Relaxed crystal structures

CaAg8Al7Te16 (I-4), relaxed in HSEsol:
{"group": "I-4", "cell": {"a": 8.882, "c": 24.734}, "sites": [["Ag", "4e", 0, 0, 0.2402], ["Ag", "4f", 0, 0.5, 0.0004], ["Ag", "8g", 0.2401, 0.2449, 0.628], ["Ca", "2a", 0, 0, 0], ["Al", "2b", 0, 0, 0.5], ["Al", "2c", 0, 0.5, 0.25], ["Al", "2d", 0, 0.5, 0.75], ["Al", "8g", 0.2357, 0.246, 0.3719], ["Te", "8g", 0.0052, 0.2488, 0.306], ["Te", "8g", 0.0087, 0.7344, 0.0735], ["Te", "8g", 0.0117, 0.7601, 0.5622], ["Te", "8g", 0.0133, 0.2668, 0.815]]}

Ag8Al7HfTe16 (I-4), relaxed in HSEsol:
{"group": "I-4", "cell": {"a": 8.901, "c": 24.371}, "sites": [["Ag", "4e", 0, 0, 0.2489], ["Ag", "4f", 0, 0.5, 0.505], ["Ag", "8g", 0.2486, 0.2509, 0.124], ["Al", "2a", 0, 0, 0], ["Al", "2b", 0, 0, 0.5], ["Al", "2c", 0, 0.5, 0.25], ["Al", "8g", 0.2423, 0.2554, 0.3772], ["Hf", "2d", 0, 0.5, 0.75], ["Te", "8g", 0.0057, 0.2448, 0.4405], ["Te", "8g", 0.0089, 0.7391, 0.1875], ["Te", "8g", 0.0122, 0.2363, 0.9364], ["Te", "8g", 0.0138, 0.7499, 0.6834]]}

Ag8Al7HfTe16 (I-4), relaxed in PBEsol:
{"group": "I-4", "cell": {"a": 8.881, "c": 24.535}, "sites": [["Ag", "4e", 0, 0, 0.2488], ["Ag", "4f", 0, 0.5, 0.5045], ["Ag", "8g", 0.2487, 0.2508, 0.3755], ["Al", "2a", 0, 0, 0], ["Al", "2b", 0, 0, 0.5], ["Al", "2c", 0, 0.5, 0.25], ["Al", "8g", 0.2428, 0.7449, 0.3772], ["Hf", "2d", 0, 0.5, 0.75], ["Te", "8g", 0.0032, 0.7535, 0.4403], ["Te", "8g", 0.0068, 0.2587, 0.1875], ["Te", "8g", 0.0092, 0.7612, 0.9363], ["Te", "8g", 0.0118, 0.2496, 0.6844]]}

Ag8MnAl7Te16 (I-4), relaxed in HSEsol:
{"group": "I-4", "cell": {"a": 8.875, "c": 24.264}, "sites": [["Ag", "4e", 0, 0, 0.2466], ["Ag", "4f", 0, 0.5, 0.002], ["Ag", "8g", 0.2472, 0.2474, 0.3743], ["Mn", "2a", 0, 0, 0], ["Al", "2b", 0, 0, 0.5], ["Al", "2c", 0, 0.5, 0.25], ["Al", "2d", 0, 0.5, 0.75], ["Al", "8g", 0.2456, 0.7494, 0.3745], ["Te", "8g", 0.0087, 0.2443, 0.0653], ["Te", "8g", 0.0088, 0.7439, 0.3104], ["Te", "8g", 0.0105, 0.7378, 0.8136], ["Te", "8g", 0.0109, 0.2412, 0.562]]}

YAg8Al7Te16 (I-4), relaxed in HSEsol:
{"group": "I-4", "cell": {"a": 8.926, "c": 24.482}, "sites": [["Ag", "4e", 0, 0, 0.2425], ["Ag", "4f", 0, 0.5, 0.0016], ["Ag", "8g", 0.2449, 0.2469, 0.3731], ["Y", "2a", 0, 0, 0], ["Al", "2b", 0, 0, 0.5], ["Al", "2c", 0, 0.5, 0.25], ["Al", "2d", 0, 0.5, 0.75], ["Al", "8g", 0.2392, 0.243, 0.6284], ["Te", "8g", 0.0054, 0.2524, 0.6924], ["Te", "8g", 0.0101, 0.7615, 0.4374], ["Te", "8g", 0.0127, 0.2655, 0.1857], ["Te", "8g", 0.0141, 0.739, 0.9294]]}

Ag8Al7SnTe16 (I-4), relaxed in HSEsol:
{"group": "I-4", "cell": {"a": 8.933, "c": 24.361}, "sites": [["Ag", "4e", 0, 0, 0.2466], ["Ag", "4f", 0, 0.5, 0.5056], ["Ag", "8g", 0.2454, 0.2513, 0.123], ["Al", "2a", 0, 0, 0], ["Al", "2b", 0, 0, 0.5], ["Al", "2c", 0, 0.5, 0.25], ["Al", "8g", 0.241, 0.2534, 0.3774], ["Sn", "2d", 0, 0.5, 0.75], ["Te", "8g", 0.0064, 0.2457, 0.4414], ["Te", "8g", 0.0101, 0.7626, 0.6815], ["Te", "8g", 0.0108, 0.7377, 0.1869], ["Te", "8g", 0.0131, 0.2361, 0.9361]]}

Ag8InAl7Te16 (I-4), relaxed in HSEsol:
{"group": "I-4", "cell": {"a": 8.927, "c": 24.196}, "sites": [["Ag", "4e", 0, 0, 0.247], ["Ag", "4f", 0, 0.5, 0.0008], ["Ag", "8g", 0.2449, 0.248, 0.3734], ["In", "2a", 0, 0, 0], ["Al", "2b", 0, 0, 0.5], ["Al", "2c", 0, 0.5, 0.25], ["Al", "2d", 0, 0.5, 0.75], ["Al", "8g", 0.2467, 0.2482, 0.6262], ["Te", "8g", 0.0085, 0.7484, 0.9333], ["Te", "8g", 0.0098, 0.2572, 0.6896], ["Te", "8g", 0.0109, 0.2622, 0.1869], ["Te", "8g", 0.0111, 0.7605, 0.4375]]}

Ag8GaAl7Te16 (I-4), relaxed in HSEsol:
{"group": "I-4", "cell": {"a": 8.901, "c": 24.03}, "sites": [["Ag", "4e", 0, 0, 0.2502], ["Ag", "4f", 0, 0.5, 0.0002], ["Ag", "8g", 0.2495, 0.2504, 0.6251], ["Ga", "2a", 0, 0, 0], ["Al", "2b", 0, 0, 0.5], ["Al", "2c", 0, 0.5, 0.25], ["Al", "2d", 0, 0.5, 0.75], ["Al", "8g", 0.2495, 0.7503, 0.1249], ["Te", "8g", 0.0089, 0.7598, 0.0626], ["Te", "8g", 0.01, 0.2602, 0.3126], ["Te", "8g", 0.0102, 0.2599, 0.8124], ["Te", "8g", 0.0103, 0.7598, 0.5625]]}

Ag8Al7RhTe16 (I-4), relaxed in HSEsol:
{"group": "I-4", "cell": {"a": 8.835, "c": 24.235}, "sites": [["Ag", "4e", 0, 0, 0.2457], ["Ag", "4f", 0, 0.5, 0.5005], ["Ag", "8g", 0.2464, 0.2519, 0.3751], ["Al", "2a", 0, 0, 0], ["Al", "2b", 0, 0, 0.5], ["Al", "2c", 0, 0.5, 0.25], ["Al", "8g", 0.2468, 0.7489, 0.8747], ["Rh", "2d", 0, 0.5, 0.75], ["Te", "8g", 0.0055, 0.7334, 0.8128], ["Te", "8g", 0.0088, 0.2399, 0.5626], ["Te", "8g", 0.0105, 0.2408, 0.0625], ["Te", "8g", 0.0125, 0.7429, 0.3114]]}
